Relaxed structures from a DFT study of an O vacancy near the interface of amorphous SiO2 on amorphous InGaZnO4 (model 2)

They can include metastable forms and reference structures, such as a clean host or a free molecule. Learned potentials proposed many of the starting structures, and made any amorphous part.

A reaction's end (Ga20HIn20O149Si35Zn20, charge +1), relaxed in r2SCAN:
245
Lattice="11 0 0 0 11 0 0 0 26.7144" pbc="T T T"
In 8.399 5.777 0.085
In 10.989 9.027 0.058
Zn 9.024 1.152 0.228
O 6.987 1.445 0.155
O 3.523 9.042 0.154
O 7.252 3.943 0.538
Zn 10.729 3.509 0.606
O 6.713 6.9 0.746
O 6.789 9.473 0.906
Zn 5.886 0.159 0.954
O 9.738 10.538 0.992
Ga 2.543 10.507 1.096
Zn 2.66 7.551 1.233
O 9.732 7.802 1.294
Zn 2.359 2.546 1.699
O 3.957 6.235 1.697
O 4.225 0.046 1.788
O 9.553 2.402 1.802
O 1.442 9.166 1.817
O 1.026 4.073 2.005
O 1.617 0.844 2.145
O 9.082 5.321 2.098
Zn 10.711 6.547 2.339
In 8.486 9.221 2.259
Zn 10.562 0.714 2.438
In 7.898 3.431 2.58
In 5.723 6.656 2.588
O 3.507 3.305 2.985
O 1.482 6.821 2.954
In 2.837 5.234 3.186
O 6.607 2 3.37
O 7.466 7.636 3.463
Ga 4.561 10.256 3.452
O 8.944 10.801 3.547
O 6.756 5.063 3.641
Ga 1.625 8.579 3.637
O 3.53 8.751 3.723
In 0.064 3.594 3.773
Ga 8.496 5.982 3.831
O 6.359 10.176 3.755
Zn 4.817 2.385 4.003
Zn 1.922 0.804 4.208
O 0.187 1.634 4.274
Ga 7.365 0.651 4.413
O 9.16 4.062 4.407
O 4.436 6.248 4.426
O 10.061 6.739 4.438
O 3.844 0.619 4.481
O 0.913 10.003 4.621
Zn 10.104 0.103 5.147
O 1.543 4.623 5.093
Zn 6.871 8.677 5.111
Ga 5.741 5.14 5.319
Ga 3.716 7.71 5.459
O 8.628 1.327 5.643
O 4.588 3.631 5.605
O 1.787 7.77 5.555
O 5.024 9.007 5.987
Ga 2.783 3.619 6.144
In 0.257 6.314 6.101
O 6.647 6.721 6.143
O 8.282 9.553 6.126
O 6.165 0.922 6.211
O 2.427 1.795 6.364
In 9.051 3.225 6.399
O 7.063 4.218 6.392
In 4.267 0.073 6.5
Ga 1.079 9.465 6.462
O 10.991 10.966 6.943
O 3.969 6.68 7.048
O 9.557 5.295 7.145
Zn 6.146 2.659 7.151
Zn 7.854 0.36 7.267
Ga 7.735 5.77 7.323
O 2.673 9.865 7.279
Ga 0.914 1.466 7.428
O 10.892 2.99 7.434
Zn 5.567 7.746 7.497
O 10.855 8.312 7.458
Ga 9.036 8.806 7.583
O 2.817 4.132 7.91
O 8.044 2.245 8.111
O 1.059 6.098 8.188
Ga 2.965 5.964 8.376
O 8.175 7.379 8.39
O 4.41 0.566 8.586
Zn 10.981 4.51 8.628
Zn 3.333 2.499 8.847
O 8.367 10.1 8.797
O 5.396 2.998 8.888
O 1.675 1.44 9.128
O 7.176 5.194 9.081
O 5.393 8.656 9.116
Ga 0.645 7.796 9.222
In 3.538 9.677 9.172
O 2.57 7.707 9.571
Ga 8.59 2.687 9.779
Ga 5.602 4.557 9.804
O 4.205 5.745 9.833
Ga 8.695 6.143 9.825
Zn 9.826 10.561 10.02
O 9.488 4.369 10.147
O 0.487 9.546 10.066
O 9.931 1.492 10.197
O 10.302 7.057 10.238
In 7.066 8.938 10.266
In 5.26 1.297 10.379
Ga 0.654 2.003 10.521
O 3.865 2.812 10.834
O 1.051 3.813 10.833
O 7.317 2.181 11.075
Ga 3.712 7.08 11.144
O 3.503 10.606 11.058
O 7.86 7.073 11.211
O 6.104 10.609 11.283
H 6.014 4.649 11.545
O 8.717 9.723 11.535
Ga 2.724 3.907 11.671
In 1.574 10.145 11.736
Zn 10.596 4.711 11.87
O 5.313 7.836 11.939
O 0.924 1.132 12.108
In 9.694 7.959 12.221
O 3.082 5.659 12.258
O 2.722 8.274 12.269
In 7.588 0.394 12.456
Zn 6.89 3.437 12.547
O 10.811 6.315 12.836
In 4.392 9.659 12.772
In 6.736 6.533 12.878
Zn 1.467 7.106 13.197
O 0.324 9.067 13.31
O 2.535 3.423 13.433
O 7.99 4.792 13.432
O 6.133 1.956 13.456
O 10.271 3.537 13.582
O 9.001 0.794 13.791
O 2.462 10.493 13.791
In 0.869 2.152 13.895
O 8.256 7.617 13.873
O 5.666 10.567 14.117
In 3.392 5.075 14.311
O 5.282 6.173 14.409
Si 9.1 4.186 14.527
Si 1.149 9.885 14.485
Si 5.602 1.077 14.726
O 0.163 0.103 14.964
Si 9.518 0.069 15.112
O 2.136 6.54 15.092
O 4.13 1.552 15.218
O 8.895 9.614 15.345
O 8.211 3.129 15.368
Si 8.183 8.182 15.39
O 4.031 8.233 15.565
O 1.604 2.494 15.73
O 9.735 5.142 15.688
Si 5.291 7.219 15.696
O 6.595 8.134 15.751
O 1.45 8.966 15.771
O 6.597 1.217 16.012
Si 3.129 2.413 16.138
Si 2.525 7.803 16.061
O 3.841 3.992 16.165
O 9.214 0.934 16.428
Si 7.969 1.957 16.455
O 8.893 7.37 16.572
O 5.067 6.225 16.948
Si 9.346 5.91 17.078
Si 4.613 4.754 17.444
O 2.587 7.548 17.633
O 3.145 1.938 17.664
O 5.875 3.896 17.876
O 8.143 5.161 17.86
O 7.985 2.515 17.964
O 10.528 6.134 18.154
O 0.736 0.776 18.414
Si 7.371 3.897 18.51
O 3.592 4.86 18.657
Si 2.003 1.767 18.795
Si 2.568 7.929 19.212
O 1.389 3.186 19.258
O 9.86 9.772 19.259
O 2.982 9.463 19.478
Si 10.845 0.049 19.576
Si 10.836 6.538 19.709
O 1.105 7.532 19.739
O 2.885 1.087 19.974
O 3.62 7.047 20.042
O 7.371 3.918 20.116
Si 3.772 5.455 20.169
O 9.91 1.133 20.358
O 9.669 7.419 20.425
O 0.117 5.146 20.505
Si 2.551 10.615 20.546
Si 9.276 8.985 20.605
O 0.953 10.514 20.644
Si 1.243 3.983 20.664
O 5.24 5.233 20.722
O 2.639 4.727 21.047
O 7.685 9.046 20.964
Si 6.487 4.461 21.371
Si 9.38 0.585 21.801
O 0.965 2.853 21.784
O 9.81 9.972 21.836
O 7.758 0.535 21.896
O 3.184 10.5 21.997
O 5.88 3.244 22.242
Si 7.228 10.009 22.224
O 7.327 5.488 22.256
O 5.637 9.871 22.317
O 10.027 1.507 22.954
Si 4.4 10.615 23.031
Si 0.45 2.257 23.187
O 4.888 1.106 23.395
O 9.607 4.982 23.404
O 8.815 7.404 23.369
Si 8.252 5.882 23.522
Si 5.319 2.637 23.613
O 7.83 9.729 23.713
O 1.38 1.213 24.029
O 3.963 3.372 24.179
O 0.466 3.477 24.231
O 0.93 6.007 24.283
Si 8.866 8.668 24.383
O 3.892 9.922 24.389
Si 10.769 4.892 24.498
O 6.471 2.83 24.751
O 3.203 7.354 24.806
O 10.303 9.179 24.838
O 7.546 5.638 24.925
Si 2.047 6.374 25.394
Si 3.997 8.656 25.376
O 5.577 8.309 25.455
Si 1.209 1.262 25.655
Si 3.469 3.527 25.71
O 8.16 8.181 25.794
O 2.752 4.96 25.914
O 10.228 4.906 26.051
O 10.791 1.827 26.203
O 2.388 2.36 26.25
O 1.534 10.801 26.262
Si 6.374 2.908 26.372
Si 6.736 8.243 26.546
O 1.294 7.143 26.604
O 4.766 3.181 26.668

A reaction's end (Ga20HIn20O149Si35Zn20, charge +1), relaxed in r2SCAN:
245
Lattice="11 0 0 0 11 0 0 0 26.7144" pbc="T T T"
O 4.773 3.065 0.007
In 8.391 5.712 0.048
O 1.353 6.981 0.034
In 0.028 9.068 0.036
O 3.555 9.083 0.119
Zn 9.012 1.106 0.218
O 7.014 1.391 0.206
Zn 10.707 3.407 0.557
O 7.246 3.917 0.574
O 6.748 6.883 0.699
O 6.888 9.447 0.915
O 9.785 10.533 0.992
Zn 5.946 0.1 1.054
Ga 2.569 10.531 1.072
Zn 2.788 7.628 1.275
O 9.865 7.779 1.252
Zn 2.338 2.604 1.665
Zn 0.054 6.291 1.687
O 4.05 6.275 1.709
O 4.242 0.033 1.804
O 9.547 2.366 1.77
O 1.494 9.168 1.793
O 0.977 4.146 1.906
O 9.177 5.334 2.034
O 1.623 0.875 2.078
In 8.618 9.183 2.256
Zn 10.565 0.737 2.447
In 7.975 3.47 2.621
In 5.838 6.674 2.585
O 1.477 6.778 2.941
O 3.448 3.325 3.004
In 2.946 5.311 3.228
O 6.647 2.045 3.378
O 7.558 7.677 3.431
Ga 4.576 10.239 3.474
O 8.986 10.807 3.542
O 6.894 5.125 3.648
Ga 1.575 8.526 3.622
O 3.513 8.749 3.702
O 6.385 10.214 3.73
In 0.196 3.64 3.774
Ga 8.706 6.069 3.76
Zn 4.837 2.414 3.964
Zn 1.963 0.75 4.1
O 0.282 1.668 4.261
Ga 7.397 0.679 4.415
O 9.291 4.121 4.375
O 4.545 6.3 4.421
O 3.863 0.637 4.468
O 10.015 6.94 4.648
O 0.932 10.001 4.585
Zn 10.155 0.12 5.133
O 1.627 4.678 5.058
Zn 6.962 8.691 5.094
Ga 5.863 5.184 5.313
Ga 3.759 7.752 5.432
O 4.663 3.699 5.53
O 1.822 7.793 5.548
O 8.694 1.361 5.62
O 5.089 9.039 5.914
Ga 2.871 3.686 6.071
O 8.328 9.586 6.148
O 6.239 0.956 6.202
In 0.267 6.385 6.16
O 6.709 6.747 6.213
In 9.128 3.26 6.37
O 7.134 4.233 6.403
Ga 1.154 9.48 6.447
In 4.366 0.071 6.476
O 2.617 1.859 6.465
O 0.078 10.991 6.905
O 4 6.768 7.032
Zn 6.245 2.678 7.204
O 9.623 5.27 7.177
Zn 7.939 0.392 7.277
O 0.01 3.001 7.317
O 2.745 9.916 7.26
Ga 1.007 1.474 7.389
Ga 7.79 5.76 7.384
Zn 5.601 7.805 7.491
O 10.939 8.361 7.518
Ga 9.114 8.828 7.584
O 2.845 4.187 7.837
O 8.103 2.293 8.105
O 1.151 6.182 8.234
Ga 3.049 5.975 8.345
O 8.345 7.354 8.417
Zn 3.43 2.411 8.486
Zn 0.184 4.481 8.534
O 4.511 0.612 8.575
O 8.483 10.13 8.8
O 5.329 3.028 8.869
O 5.499 8.832 9.037
O 1.79 1.485 9.09
O 7.205 5.172 9.177
In 3.59 9.796 9.187
Ga 0.741 7.864 9.291
O 2.669 7.858 9.61
Ga 8.657 2.801 9.769
O 4.271 5.82 9.781
Ga 8.783 6.158 9.846
Ga 5.578 4.521 9.947
O 9.646 4.443 10.047
Zn 9.94 10.639 10.035
O 10.023 1.601 10.112
O 0.581 9.592 10.099
In 7.154 9.011 10.268
O 10.544 6.965 10.448
In 5.224 1.414 10.458
Ga 0.757 2.132 10.451
O 1.337 3.933 10.549
O 7.397 2.319 11.08
Ga 3.79 7.197 11.064
O 3.569 10.835 11.076
O 4.487 3.328 11.24
O 8.029 7.196 11.18
O 6.212 10.71 11.272
Zn 0.056 5.169 11.377
O 8.837 9.82 11.546
Ga 2.904 4.152 11.732
O 5.431 7.907 11.731
In 1.636 10.201 11.822
O 0.913 1.14 11.956
O 3.057 5.928 12.209
In 7.776 0.587 12.344
O 2.868 8.534 12.346
In 9.665 7.944 12.398
In 6.662 6.199 12.541
Zn 6.678 3.559 12.622
In 4.681 9.716 12.572
O 0.063 6.139 13.025
O 2.025 3.632 13.215
Zn 1.766 7.172 13.187
O 6.123 1.841 13.348
O 0.276 9.004 13.338
O 8.152 7.271 13.822
In 1.137 1.842 13.893
O 8.018 4.301 13.87
H 4.308 6.071 13.929
O 10.405 3.124 13.955
O 1.907 10.867 14.03
O 8.221 0.03 14.189
O 5.152 6.385 14.3
O 5.115 10.619 14.289
Si 5.353 1.167 14.627
In 0.846 4.776 14.572
Si 0.767 9.899 14.645
Si 9.126 3.654 14.807
O 3.907 1.926 14.885
O 1.913 6.521 15.14
O 10.636 10.928 15.197
Si 8.023 7.715 15.382
Si 9.059 10.528 15.429
O 1.583 3.036 15.647
O 6.479 8.173 15.622
O 3.799 8.263 15.562
O 9.072 8.916 15.602
Si 5.115 7.34 15.664
O 8.534 2.585 15.84
O 9.974 4.784 15.824
O 1.272 8.968 15.848
O 6.177 1.375 16.02
Si 3.135 2.755 16.046
Si 2.329 7.777 16.092
O 3.917 4.155 16.267
O 8.325 6.598 16.513
Si 7.63 1.551 16.697
O 8.464 0.167 16.782
O 5.013 6.416 16.97
Si 9.379 5.572 17.173
O 3.009 1.882 17.391
Si 4.788 4.88 17.414
O 6.23 4.214 17.564
O 2.442 7.482 17.656
O 10.501 6.325 18.066
O 7.532 2.108 18.21
O 8.705 4.507 18.159
O 0.686 0.791 18.341
Si 1.999 1.757 18.635
Si 7.38 3.672 18.56
O 4.007 4.744 18.806
O 1.437 3.188 19.15
Si 2.543 7.899 19.218
O 9.921 9.748 19.251
Si 10.85 0.069 19.544
O 2.956 9.436 19.454
Si 10.82 6.55 19.67
O 2.945 1.075 19.76
O 1.111 7.499 19.83
O 3.656 7.036 19.979
O 7.071 3.87 20.11
Si 3.837 5.464 20.245
O 9.88 1.132 20.314
O 0.058 5.092 20.356
O 9.659 7.407 20.419
Si 2.589 10.663 20.457
Si 1.228 3.973 20.556
Si 9.305 8.983 20.59
O 0.991 10.628 20.621
O 7.715 9.053 20.945
O 2.574 4.773 20.963
O 5.138 5.338 21.148
Si 6.422 4.436 21.47
O 0.971 2.851 21.703
Si 9.391 0.588 21.774
O 9.845 9.981 21.813
O 7.773 0.529 21.905
O 3.267 10.636 21.894
O 7.456 5.383 22.227
Si 7.255 9.996 22.214
O 5.91 3.163 22.318
O 5.667 9.833 22.305
O 10.052 1.524 22.909
Si 4.421 10.577 22.998
Si 0.489 2.252 23.122
O 8.851 7.385 23.334
O 9.719 4.995 23.388
O 4.952 1.011 23.517
Si 8.335 5.848 23.489
Si 5.361 2.555 23.682
O 7.875 9.708 23.695
O 1.397 1.184 23.972
O 3.994 3.292 24.216
O 0.544 3.456 24.193
O 3.818 9.78 24.259
O 1.021 5.977 24.359
Si 8.912 8.642 24.353
Si 10.851 4.866 24.5
O 6.505 2.787 24.818
O 10.355 9.144 24.807
O 7.605 5.586 24.879
O 3.276 7.261 24.937
O 5.63 8.378 25.45
Si 4.034 8.634 25.362
Si 2.125 6.274 25.5
Si 1.203 1.216 25.596
Si 3.5 3.426 25.74
O 8.21 8.151 25.763
O 2.81 4.858 25.991
O 10.274 4.869 26.045
O 10.774 1.77 26.13
O 2.381 2.288 26.236
O 1.536 10.762 26.221
Si 6.391 2.843 26.434
Si 6.799 8.247 26.531

A reaction's end (Ga20HIn20O149Si35Zn20, charge +1), relaxed in HSE06:
245
Lattice="11 0 0 0 11 0 0 0 26.7144" pbc="T T T"
In 8.33 5.657 0.049
O 6.928 1.383 0.123
O 3.524 9.047 0.11
In 10.97 9.014 0.064
Zn 8.986 1.117 0.181
O 7.204 3.871 0.54
Zn 10.686 3.477 0.597
O 6.729 6.851 0.738
Zn 5.843 0.068 0.899
O 6.783 9.409 0.914
O 9.713 10.528 0.98
Ga 2.529 10.502 1.058
Zn 2.671 7.557 1.205
O 9.767 7.838 1.354
Zn 2.315 2.569 1.668
O 3.974 6.259 1.706
O 4.2 0.019 1.782
O 9.484 2.363 1.751
O 1.457 9.16 1.797
O 0.96 4.063 2.003
O 1.593 0.846 2.092
O 9.041 5.301 2.063
Zn 10.713 6.495 2.302
In 8.487 9.211 2.263
Zn 10.52 0.728 2.403
In 7.884 3.396 2.593
In 5.74 6.641 2.585
O 1.486 6.807 2.928
O 3.464 3.32 2.958
In 2.856 5.255 3.178
O 6.584 2.007 3.414
Ga 4.531 10.255 3.45
O 7.456 7.618 3.471
O 6.753 5.055 3.645
Ga 1.606 8.557 3.618
O 8.908 10.787 3.551
O 3.497 8.763 3.75
In 0.084 3.604 3.807
Ga 8.49 5.958 3.802
O 6.32 10.163 3.761
Zn 4.767 2.391 3.988
Zn 1.893 0.726 4.099
O 0.207 1.637 4.253
Ga 7.332 0.631 4.428
O 9.156 4.013 4.376
O 4.427 6.257 4.42
O 10.061 6.67 4.415
O 3.795 0.608 4.497
O 0.878 9.979 4.592
Zn 10.105 0.121 5.122
O 1.524 4.646 5.083
Zn 6.854 8.655 5.115
Ga 5.734 5.137 5.316
Ga 3.684 7.7 5.459
O 1.744 7.769 5.542
O 4.553 3.668 5.557
O 8.615 1.3 5.654
O 5.02 8.966 5.987
Ga 2.774 3.711 6.143
In 0.21 6.343 6.112
O 6.169 0.849 6.187
O 6.593 6.65 6.207
O 8.241 9.492 6.176
In 9.032 3.201 6.38
O 7.051 4.165 6.384
Ga 1.058 9.464 6.449
O 2.496 1.883 6.519
In 4.297 10.975 6.476
O 0.014 10.989 6.906
Zn 6.186 2.58 7.096
O 9.501 5.263 7.121
O 3.899 6.718 7.057
Zn 7.88 0.307 7.285
O 2.658 9.855 7.265
Ga 0.889 1.484 7.435
O 10.871 2.997 7.397
Ga 7.663 5.674 7.394
Zn 5.526 7.717 7.532
O 10.811 8.33 7.456
Ga 8.97 8.726 7.635
O 2.795 4.202 7.911
O 8.037 2.223 8.127
O 0.996 6.13 8.178
Ga 2.9 6.019 8.395
O 8.118 7.268 8.402
Zn 3.32 2.342 8.456
O 4.418 0.493 8.556
Zn 10.905 4.545 8.568
O 5.234 2.917 8.709
O 8.345 10.037 8.833
O 1.675 1.491 9.137
O 5.366 8.663 9.14
O 7.072 5.068 9.194
Ga 0.595 7.84 9.237
In 3.507 9.671 9.179
O 2.519 7.736 9.565
Ga 5.392 4.424 9.739
Ga 8.569 2.729 9.795
O 4.173 5.797 9.828
Ga 8.641 6.137 9.882
O 9.52 4.401 10.134
O 0.473 9.599 10.067
Zn 9.776 10.58 10.065
O 9.932 1.537 10.208
O 10.233 7.133 10.228
In 5.213 1.348 10.332
In 6.981 8.954 10.374
Ga 0.66 2.045 10.538
O 1.167 3.812 10.899
O 4.401 3.238 11.009
O 3.492 10.7 11.033
O 7.277 2.292 11.075
Ga 3.749 7.137 11.152
O 7.84 7.106 11.234
O 6.091 10.717 11.269
O 8.666 9.756 11.573
Ga 2.861 3.998 11.663
In 1.57 10.172 11.73
Zn 10.665 4.718 11.911
O 5.337 7.93 11.93
H 6.006 4.916 12.016
O 0.963 1.159 12.104
In 9.657 7.983 12.245
O 2.748 8.355 12.23
O 3.086 5.755 12.289
In 7.565 0.479 12.466
Zn 6.858 3.52 12.622
O 10.843 6.375 12.786
In 4.39 9.736 12.752
In 6.716 6.474 12.883
Zn 1.501 7.155 13.185
O 0.353 9.097 13.298
O 2.679 3.446 13.406
O 6.213 1.971 13.514
O 8.117 4.765 13.523
O 10.39 3.525 13.605
O 8.973 0.734 13.832
O 2.474 10.536 13.783
In 1 2.177 13.88
O 8.212 7.606 13.871
O 5.659 10.595 14.112
In 3.449 5.122 14.325
O 5.281 6.264 14.464
Si 1.167 9.915 14.478
Si 9.212 4.138 14.574
Si 5.647 1.086 14.757
O 0.186 0.131 14.954
Si 9.545 0.023 15.128
O 2.19 6.594 15.072
O 4.186 1.587 15.245
O 9.019 9.526 15.347
O 8.359 3.061 15.428
Si 8.203 8.151 15.396
O 1.684 2.555 15.712
O 9.869 5.079 15.738
O 4.057 8.296 15.658
Si 5.32 7.289 15.757
O 6.628 8.197 15.806
O 1.476 8.999 15.761
O 6.634 1.202 16.042
Si 2.543 7.839 16.073
Si 3.194 2.46 16.155
O 3.904 4.034 16.177
O 9.22 0.822 16.48
Si 8.026 1.899 16.492
O 8.878 7.274 16.546
O 5.115 6.274 16.998
Si 9.424 5.866 17.09
Si 4.683 4.787 17.453
O 2.546 7.542 17.638
O 3.179 1.97 17.673
O 5.955 3.928 17.844
O 8.273 5.087 17.911
O 8.005 2.454 18.001
O 10.593 6.184 18.155
O 0.771 0.801 18.408
Si 7.428 3.859 18.519
O 3.662 4.848 18.668
Si 2.038 1.784 18.797
Si 2.588 7.933 19.21
O 9.895 9.787 19.237
O 1.422 3.199 19.267
O 3.001 9.468 19.454
Si 10.873 0.066 19.556
Si 10.873 6.558 19.716
O 1.149 7.535 19.793
O 2.916 1.089 19.966
O 3.666 7.059 20.013
O 7.368 3.884 20.122
Si 3.803 5.47 20.167
O 9.93 1.143 20.333
O 9.703 7.44 20.418
O 0.129 5.155 20.499
Si 2.573 10.616 20.524
Si 9.308 9.003 20.577
O 0.977 10.531 20.625
Si 1.265 4.007 20.661
O 5.255 5.244 20.749
O 7.717 9.057 20.931
O 2.652 4.764 21.037
Si 6.495 4.447 21.367
Si 9.398 0.596 21.771
O 0.989 2.885 21.788
O 9.831 9.989 21.81
O 7.78 0.536 21.88
O 3.209 10.476 21.971
O 5.885 3.239 22.242
O 7.347 5.476 22.234
Si 7.262 10.007 22.196
O 5.672 9.871 22.283
O 10.034 1.527 22.92
Si 4.428 10.595 22.995
Si 0.453 2.27 23.169
O 4.888 1.09 23.368
O 9.6 4.966 23.407
O 8.819 7.384 23.371
Si 8.25 5.869 23.506
Si 5.309 2.618 23.595
O 7.854 9.714 23.686
O 1.368 1.214 24.008
O 3.949 3.346 24.156
O 0.457 3.47 24.234
O 0.916 5.994 24.283
Si 8.868 8.649 24.377
O 3.939 9.889 24.351
Si 10.757 4.881 24.499
O 6.447 2.803 24.746
O 3.198 7.342 24.778
O 10.299 9.155 24.848
O 7.516 5.617 24.892
Si 4.006 8.633 25.345
Si 2.046 6.366 25.374
O 5.576 8.258 25.463
Si 1.186 1.26 25.629
Si 3.448 3.512 25.679
O 8.161 8.164 25.784
O 2.761 4.955 25.886
O 10.201 4.89 26.044
O 10.767 1.806 26.178
O 2.352 2.368 26.226
O 1.525 10.803 26.232
Si 6.328 2.848 26.361
Si 6.745 8.192 26.54
O 4.729 3.144 26.646
O 1.304 7.132 26.587

A reaction's end (Ga20HIn20O149Si35Zn20, charge +1), relaxed in HSE06:
245
Lattice="11 0 0 0 11 0 0 0 26.7144" pbc="T T T"
In 8.341 5.669 0.039
O 6.935 1.396 0.14
O 3.537 9.044 0.119
In 10.976 9.015 0.055
Zn 8.991 1.123 0.177
O 7.202 3.887 0.548
Zn 10.697 3.479 0.584
O 6.723 6.85 0.727
Zn 5.849 0.069 0.896
O 6.793 9.414 0.898
O 9.717 10.53 0.967
Ga 2.53 10.504 1.054
Zn 2.674 7.563 1.209
O 9.765 7.84 1.339
Zn 2.317 2.557 1.67
O 3.97 6.247 1.695
O 4.202 0.026 1.773
O 9.499 2.372 1.751
O 1.452 9.165 1.789
O 0.972 4.065 1.992
O 9.049 5.306 2.05
O 1.594 0.84 2.099
In 8.489 9.213 2.247
Zn 10.712 6.503 2.292
Zn 10.529 0.722 2.392
In 7.885 3.398 2.579
In 5.734 6.636 2.569
O 1.483 6.813 2.916
O 3.449 3.307 2.978
In 2.837 5.246 3.154
O 6.586 2.007 3.399
O 7.45 7.617 3.447
Ga 4.531 10.243 3.433
O 8.909 10.788 3.531
O 6.749 5.058 3.627
Ga 1.604 8.562 3.607
O 3.498 8.749 3.722
O 6.322 10.163 3.74
In 0.066 3.597 3.778
Ga 8.488 5.965 3.782
Zn 4.773 2.377 3.976
Zn 1.896 0.74 4.115
O 0.2 1.637 4.248
Ga 7.334 0.628 4.407
O 9.147 4.025 4.356
O 4.41 6.239 4.415
O 10.053 6.69 4.397
O 3.803 0.595 4.486
O 0.884 9.98 4.587
O 1.507 4.653 5.046
Zn 10.096 0.112 5.105
Zn 6.858 8.65 5.09
Ga 5.732 5.135 5.294
Ga 3.675 7.683 5.445
O 1.745 7.764 5.53
O 8.611 1.308 5.629
O 4.56 3.653 5.552
O 5.013 8.954 5.943
Ga 2.759 3.698 6.077
In 0.203 6.351 6.092
O 8.246 9.502 6.137
O 6.165 0.851 6.174
O 6.587 6.667 6.177
O 2.456 1.875 6.446
In 9.011 3.214 6.354
O 7.044 4.184 6.365
Ga 1.06 9.469 6.44
In 4.311 10.944 6.454
O -0.001 10.986 6.89
Zn 6.151 2.6 7.06
O 9.503 5.287 7.08
O 3.889 6.729 7.074
Zn 7.88 0.329 7.264
O 2.663 9.846 7.253
Ga 0.856 1.503 7.384
O 10.841 3.014 7.371
Ga 7.669 5.707 7.361
O 10.822 8.334 7.441
Zn 5.523 7.731 7.502
Ga 8.989 8.747 7.593
O 2.748 4.184 7.843
O 7.998 2.244 8.091
O 0.994 6.154 8.195
Zn 3.293 2.328 8.382
Ga 2.877 5.975 8.368
O 8.149 7.29 8.374
O 4.392 0.512 8.527
Zn 10.881 4.563 8.554
O 5.178 2.94 8.676
O 8.376 10.063 8.792
O 1.649 1.52 9.078
O 7.036 5.125 9.137
O 5.391 8.75 9.057
Ga 0.589 7.859 9.247
In 3.494 9.688 9.174
O 2.522 7.771 9.626
Ga 5.388 4.462 9.672
Ga 8.549 2.761 9.752
O 4.041 5.708 9.859
Ga 8.662 6.151 9.867
O 0.519 9.624 10.032
Zn 9.818 10.587 10.039
O 9.496 4.411 10.073
O 9.899 1.561 10.181
In 5.24 1.341 10.27
O 10.237 7.16 10.251
In 7.032 8.964 10.279
Ga 0.639 2.075 10.48
O 1.196 3.824 10.888
O 7.224 2.274 10.993
O 3.49 10.725 11.03
O 4.544 3.293 11.076
O 7.801 7.139 11.17
Ga 3.603 7.163 11.161
O 6.106 10.686 11.235
O 8.691 9.772 11.531
Ga 2.913 4.063 11.607
O 5.259 7.867 11.789
In 1.559 10.175 11.762
O 0.92 1.143 11.997
Zn 10.832 4.636 12.119
O 2.949 5.806 12.297
In 9.575 7.95 12.256
In 7.608 0.56 12.363
Zn 6.305 3.585 12.393
O 2.75 8.452 12.364
In 6.457 6.218 12.594
In 4.525 9.713 12.619
O 10.805 6.366 12.842
O 2.821 3.417 13.327
Zn 1.444 7.212 13.281
O 0.297 9.091 13.295
O 6.17 1.963 13.404
O 10.688 3.343 13.708
In 1.34 1.94 13.846
O 8.105 7.233 13.793
O 2.152 10.832 13.882
O 8.616 0.371 14.029
O 8.499 4.632 14.039
H 8.613 5.6 14.008
O 5.538 10.598 14.122
In 3.406 5.104 14.348
O 5.158 6.297 14.422
Si 0.976 9.946 14.541
Si 5.597 1.116 14.679
Si 9.651 3.821 14.876
O 10.91 -0.001 15.137
O 2.169 6.589 15.107
O 4.135 1.613 15.176
Si 8.158 7.793 15.324
O 9.128 9.066 15.297
Si 9.313 10.668 15.255
O 8.871 2.645 15.64
O 1.736 2.637 15.689
Si 5.277 7.283 15.722
O 4.039 8.325 15.704
O 1.462 8.989 15.731
O 6.633 8.124 15.754
O 6.541 1.374 15.967
O 10.309 4.763 16.036
Si 2.529 7.85 16.089
Si 3.229 2.483 16.173
O 3.979 4.022 16.196
O 8.718 6.75 16.398
Si 8.007 1.65 16.578
O 8.8 0.251 16.664
O 5.108 6.289 16.987
Si 9.582 5.645 17.191
Si 4.785 4.784 17.445
O 3.196 1.94 17.671
O 2.494 7.568 17.658
O 6.125 4.007 17.775
O 7.916 2.223 18.079
O 8.595 4.768 18.106
O 10.612 6.356 18.202
O 0.773 0.815 18.42
Si 7.502 3.693 18.573
O 3.79 4.772 18.686
Si 2.053 1.789 18.799
Si 2.617 7.943 19.227
O 1.451 3.213 19.261
O 9.916 9.787 19.276
O 3.04 9.475 19.48
Si 10.885 0.074 19.575
Si 10.914 6.611 19.779
O 1.21 7.556 19.892
O 2.928 1.1 19.974
O 3.729 7.045 19.951
O 7.32 3.736 20.163
Si 3.864 5.462 20.155
O 9.943 1.155 20.349
O 0.157 5.169 20.494
O 9.75 7.469 20.515
Si 2.592 10.626 20.534
Si 9.332 9.026 20.627
O 0.996 10.541 20.635
Si 1.299 4.025 20.654
O 5.299 5.266 20.789
O 2.686 4.786 21.015
O 7.739 9.081 20.962
Si 6.499 4.4 21.387
Si 9.41 0.626 21.794
O 1.024 2.91 21.79
O 7.793 0.56 21.916
O 9.85 10.024 21.852
O 3.218 10.498 21.985
O 7.401 5.411 22.222
Si 7.273 10.029 22.222
O 5.843 3.227 22.27
O 5.682 9.893 22.302
O 10.051 1.571 22.927
Si 4.429 10.599 23.017
Si 0.482 2.293 23.169
O 4.881 1.084 23.431
O 9.64 4.973 23.404
O 8.805 7.379 23.361
Si 8.274 5.849 23.497
Si 5.292 2.617 23.63
O 7.86 9.718 23.711
O 1.383 1.221 24.007
O 3.934 3.35 24.184
O 0.499 3.483 24.247
O 0.939 6.006 24.285
Si 8.873 8.636 24.374
O 3.924 9.875 24.355
Si 10.787 4.89 24.503
O 6.439 2.815 24.767
O 3.222 7.325 24.796
O 10.308 9.133 24.84
O 7.538 5.594 24.881
Si 2.057 6.366 25.389
Si 4.015 8.627 25.353
O 5.589 8.268 25.452
Si 1.189 1.259 25.626
Si 3.442 3.513 25.706
O 8.171 8.14 25.783
O 2.752 4.953 25.918
O 10.219 4.9 26.043
O 10.768 1.807 26.169
O 2.351 2.361 26.244
O 1.527 10.802 26.228
Si 6.326 2.857 26.379
Si 6.752 8.192 26.532
O 1.309 7.141 26.59
O 4.725 3.146 26.672
